Relaxed structures: K2Pt3Se4

In K2Pt3Se4, a fraction x of the K atoms was replaced by Cs. Every composition used one cell of 9 atoms with 2 of these sites, and the atoms and the lattice relaxed.

K2Pt3Se4 (Fmmm), relaxed in BEEF-vdW (VASP):
{"group": "Fmmm", "cell": {"a": 6.596, "b": 11.564, "c": 13.057}, "sites": [["K", "8i", 0, 0, 0.3586], ["Pt", "4a", 0, 0, 0], ["Pt", "8e", 0.25, 0.25, 0], ["Se", "16m", 0, 0.165, 0.1236]]}

K2Pt3Se4 (Fmmm), relaxed in WC (GPAW):
{"group": "Fmmm", "cell": {"a": 6.48, "b": 11.3, "c": 12.666}, "sites": [["K", "8i", 0, 0, 0.3594], ["Pt", "4a", 0, 0, 0], ["Pt", "8e", 0.25, 0.25, 0], ["Se", "16m", 0, 0.166, 0.1261]]}

K2Pt3Se4 (Fmmm), relaxed in revTPSS (VASP):
{"group": "Fmmm", "cell": {"a": 6.458, "b": 11.227, "c": 13.122}, "sites": [["K", "8i", 0, 0, 0.3614], ["Pt", "4a", 0, 0, 0], ["Pt", "8e", 0.25, 0.25, 0], ["Se", "16m", 0, 0.1659, 0.1229]]}

K2Pt3Se4 (Fmmm), relaxed in r2SCAN0 (VASP):
{"group": "Fmmm", "cell": {"a": 6.463, "b": 11.322, "c": 12.899}, "sites": [["K", "8i", 0, 0, 0.3567], ["Pt", "4a", 0, 0, 0], ["Pt", "8e", 0.25, 0.25, 0], ["Se", "16m", 0, 0.1651, 0.1225]]}

K2Pt3Se4 (Fmmm), relaxed in rev-vdW-DF2 (CP2K):
{"group": "Fmmm", "cell": {"a": 6.435, "b": 11.59, "c": 12.564}, "sites": [["K", "8i", 0, 0, 0.3622], ["Pt", "4a", 0, 0, 0], ["Pt", "8e", 0.25, 0.25, 0], ["Se", "16m", 0, 0.1632, 0.1299]]}

CsKPt3Se4 (Fmm2), relaxed in PBEsol (our DFT code):
{"group": "Fmm2", "cell": {"a": 6.579, "b": 11.256, "c": 13.421}, "sites": [["Cs", "4a", 0, 0, 0.6498], ["K", "4a", 0, 0, 0.3696], ["Pt", "4a", 0, 0, 0.9958], ["Pt", "8b", 0.25, 0.25, 0.4977], ["Se", "8c", 0, 0.166, 0.1148], ["Se", "8c", 0, 0.1695, 0.8799]]}

CsKPt3Se4 (Fmm2), relaxed in r2SCAN (our DFT code):
{"group": "Fmm2", "cell": {"a": 6.617, "b": 11.338, "c": 13.794}, "sites": [["Cs", "4a", 0, 0, 0.6512], ["K", "4a", 0, 0, 0.3711], ["Pt", "4a", 0, 0, 0.9957], ["Pt", "8b", 0.25, 0.25, 0.4972], ["Se", "8c", 0, 0.1659, 0.1117], ["Se", "8c", 0, 0.1689, 0.8821]]}

CsKPt3Se4 (Fmm2), relaxed in BEEF-vdW (VASP):
{"group": "Fmm2", "cell": {"a": 6.731, "b": 11.534, "c": 13.973}, "sites": [["Cs", "4a", 0, 0, 0.6518], ["K", "4a", 0, 0, 0.3699], ["Pt", "4a", 0, 0, 0.9955], ["Pt", "8b", 0.25, 0.25, 0.4973], ["Se", "8c", 0, 0.1655, 0.1114], ["Se", "8c", 0, 0.1691, 0.8826]]}

CsKPt3Se4 (Fmm2), relaxed in WC (GPAW):
{"group": "Fmm2", "cell": {"a": 6.593, "b": 11.258, "c": 13.495}, "sites": [["Cs", "4a", 0, 0, 0.6501], ["K", "4a", 0, 0, 0.3703], ["Pt", "4a", 0, 0, 0.9958], ["Pt", "8b", 0.25, 0.25, 0.4975], ["Se", "8c", 0, 0.1663, 0.1146], ["Se", "8c", 0, 0.1695, 0.8798]]}

CsKPt3Se4 (Fmm2), relaxed in revTPSS (VASP):
{"group": "Fmm2", "cell": {"a": 6.558, "b": 11.214, "c": 14.305}, "sites": [["Cs", "4a", 0, 0, 0.6503], ["K", "4a", 0, 0, 0.3819], ["Pt", "4a", 0, 0, 0.995], ["Pt", "8b", 0.25, 0.25, 0.4956], ["Se", "8c", 0, 0.1668, 0.1072], ["Se", "8c", 0, 0.1683, 0.8836]]}

CsKPt3Se4 (Fmm2), relaxed in r2SCAN0 (VASP):
{"group": "Fmm2", "cell": {"a": 6.582, "b": 11.266, "c": 13.851}, "sites": [["Cs", "4a", 0, 0, 0.6532], ["K", "4a", 0, 0, 0.37], ["Pt", "4a", 0, 0, 0.9958], ["Pt", "8b", 0.25, 0.25, 0.4971], ["Se", "8c", 0, 0.1661, 0.11], ["Se", "8c", 0, 0.1687, 0.8834]]}

CsKPt3Se4 (Fmm2), relaxed in rev-vdW-DF2 (CP2K) (doubtful: it relaxed to a cell whose proportions differ from the given one's by over 8%):
{"group": "Fmm2", "cell": {"a": 6.646, "b": 11.472, "c": 13.296}, "sites": [["Cs", "4a", 0, 0, 0.646], ["K", "4a", 0, 0, 0.3672], ["Pt", "4a", 0, 0, 0.996], ["Pt", "8b", 0.25, 0.25, 0.4986], ["Se", "8c", 0, 0.1648, 0.1197], ["Se", "8c", 0, 0.1693, 0.8771]]}

Cs2Pt3Se4 (Fmmm), relaxed in rev-vdW-DF2 (CP2K):
{"group": "Fmmm", "cell": {"a": 6.722, "b": 11.544, "c": 13.735}, "sites": [["Cs", "8i", 0, 0, 0.3552], ["Pt", "4a", 0, 0, 0], ["Pt", "8e", 0.25, 0.25, 0], ["Se", "16m", 0, 0.1676, 0.1163]]}
